Relaxed structures: Fm-3m CoSi2(110) on Pnma SrRuO3(010)

3 cells of CoSi2(110) on 2 of SrRuO3(010), with [001] along [100]; the film is strained by +4.2% and −1.1% in the plane and −1.8% along its normal. The learned potential PET-MAD placed the film on the substrate, for up to three pairs of terminations. DFT then relaxed up to 6 Å on each side of the interface, with the rest of the substrate held and the rest of the film rigid, and the same atoms of each slab alone.

The interface (21 Co, 36 O, 12 Ru, 42 Si and 12 Sr atoms), relaxed in r2SCAN+rVV10:
123
Lattice="5.5315 0 0 0 11.1362 0 0 0 35.84" pbc="T T F"
Sr 2.642 0.018 6.644
Sr 5.408 2.766 6.644
O 2.786 3.092 6.644
O 0.02 5.261 6.644
Sr 2.642 5.586 6.644
Sr 5.408 8.334 6.644
O 2.786 8.66 6.644
O 0.02 10.829 6.644
O 3.987 1.23 8.381
O 1.221 1.554 8.381
O 3.987 6.798 8.381
O 1.221 7.122 8.381
Ru 0 0 8.607
Ru 2.766 2.784 8.607
Ru 0 5.568 8.607
Ru 2.766 8.352 8.607
O 4.31 4.014 8.832
O 1.545 4.338 8.832
O 4.31 9.582 8.832
O 1.545 9.906 8.832
O 5.511 0.307 10.569
O 2.745 2.476 10.569
Sr 0.124 2.802 10.569
Sr 2.889 5.55 10.569
O 5.511 5.876 10.569
O 2.745 8.045 10.569
Sr 0.124 8.37 10.569
Sr 2.889 11.118 10.569
O 1.53 4.333 12.25
O 4.294 4.037 12.282
O 4.284 9.624 12.253
O 1.52 9.899 12.305
Ru 0.004 0.04 12.501
Ru 2.769 2.802 12.515
Ru 5.522 5.569 12.526
Ru 2.763 8.347 12.501
O 4.018 1.278 12.714
O 1.231 7.107 12.742
O 1.228 1.566 12.759
O 3.991 6.808 12.763
Sr 5.397 8.464 14.299
Sr 2.692 0.043 14.37
O 2.764 3.039 14.436
Sr 2.568 5.513 14.37
O 2.85 8.695 14.429
O 0.047 5.193 14.483
O 5.507 10.929 14.518
Sr 5.428 2.718 14.562
O 0.964 7.442 16.148
O 3.591 6.538 16.272
O 3.918 1.133 16.359
Ru 2.777 8.354 16.445
Ru 2.803 2.842 16.524
Ru 5.377 5.727 16.505
O 1.898 10.147 16.465
O 1.122 1.702 16.625
Ru 0.105 11.017 16.57
O 4.681 9.187 16.696
O 4.495 3.903 16.785
O 1.585 4.457 16.777
Si 1.067 7.409 17.866
Si 3.875 0.724 18.033
Co 3.252 6.485 18.135
Si 1.418 1.2 18.235
Si 4.241 8.645 18.237
Co 2.38 10.192 18.217
Si 4.346 4.479 18.391
Si 1.857 4.621 18.423
Co 3.02 2.636 18.963
Co 5.362 0.923 19.852
Co 0.171 8.376 19.854
Si 4.04 10.213 20.046
Co 0.289 4.756 20.121
Si 4.324 6.544 20.148
Si 1.705 6.571 20.084
Si 1.328 2.757 20.221
Si 1.4 10.268 20.189
Si 4.551 2.969 20.358
Co 2.896 2.794 21.836
Si 1.465 0.934 21.947
Si 1.468 8.384 21.905
Si 4.332 8.425 21.893
Si 4.251 0.917 21.964
Si 1.584 4.733 22.001
Si 4.295 4.754 21.985
Co 2.931 6.594 21.963
Co 2.856 10.237 21.954
Co 0.133 0.982 23.793
Si 1.51 2.838 23.793
Si 4.286 2.836 23.792
Co 0.133 4.694 23.793
Si 1.51 6.55 23.793
Si 4.286 6.549 23.792
Co 0.133 8.406 23.793
Si 1.51 10.262 23.793
Si 4.286 10.261 23.792
Si 1.517 0.98 25.619
Si 4.282 0.98 25.62
Co 2.898 2.835 25.634
Si 1.517 4.692 25.619
Si 4.282 4.692 25.62
Co 2.898 6.547 25.634
Si 1.517 8.404 25.619
Si 4.282 8.404 25.62
Co 2.898 10.259 25.634
Co 0.131 0.978 27.494
Si 1.512 2.836 27.468
Si 4.282 2.836 27.471
Co 0.131 4.691 27.494
Si 1.512 6.548 27.468
Si 4.282 6.548 27.471
Co 0.131 8.403 27.494
Si 1.512 10.261 27.468
Si 4.282 10.26 27.471
Si 1.615 0.982 29.215
Si 4.171 0.983 29.212
Si 1.615 4.694 29.215
Si 4.171 4.695 29.212
Si 1.615 8.406 29.215
Si 4.171 8.407 29.212
Co 2.893 2.837 29.266
Co 2.893 6.549 29.266
Co 2.893 10.261 29.266

The strained slab of Fm-3m CoSi2(110) alone (21 Co and 42 Si atoms), relaxed in r2SCAN+rVV10:
63
Lattice="5.5315 0 0 0 11.1362 0 0 0 24" pbc="T T F"
Co 2.905 2.834 6.443
Co 2.905 6.546 6.443
Co 2.905 10.258 6.443
Si 1.579 0.978 6.547
Si 4.232 0.978 6.546
Si 1.579 4.69 6.547
Si 4.232 4.69 6.546
Si 1.579 8.402 6.547
Si 4.232 8.402 6.546
Co 0.139 0.978 8.285
Si 1.528 2.834 8.3
Si 4.282 2.834 8.3
Co 0.139 4.69 8.285
Si 1.528 6.546 8.3
Si 4.282 6.546 8.3
Co 0.139 8.402 8.285
Si 1.528 10.258 8.3
Si 4.282 10.258 8.3
Si 1.518 0.978 10.155
Si 4.292 0.978 10.155
Co 2.905 2.834 10.15
Si 1.518 4.69 10.155
Si 4.292 4.69 10.155
Co 2.905 6.546 10.15
Si 1.518 8.402 10.155
Si 4.292 8.402 10.155
Co 2.905 10.258 10.15
Co 0.139 0.978 12.002
Si 1.517 2.834 12.002
Si 4.293 2.833 12.001
Co 0.139 4.69 12.002
Si 1.517 6.546 12.002
Si 4.293 6.545 12.001
Co 0.139 8.402 12.002
Si 1.517 10.258 12.002
Si 4.293 10.257 12.001
Si 1.524 0.977 13.828
Si 4.288 0.977 13.829
Co 2.904 2.831 13.843
Si 1.524 4.689 13.828
Si 4.288 4.689 13.829
Co 2.904 6.543 13.843
Si 1.524 8.401 13.828
Si 4.288 8.401 13.829
Co 2.904 10.255 13.843
Co 0.138 0.975 15.703
Si 1.518 2.833 15.677
Si 4.289 2.833 15.68
Co 0.138 4.687 15.703
Si 1.518 6.545 15.677
Si 4.289 6.545 15.68
Co 0.138 8.399 15.703
Si 1.518 10.257 15.677
Si 4.289 10.257 15.68
Si 1.622 0.979 17.424
Si 4.178 0.98 17.421
Si 1.622 4.691 17.424
Si 4.178 4.692 17.421
Si 1.622 8.403 17.424
Si 4.178 8.404 17.421
Co 2.9 2.834 17.475
Co 2.9 6.546 17.475
Co 2.9 10.258 17.475
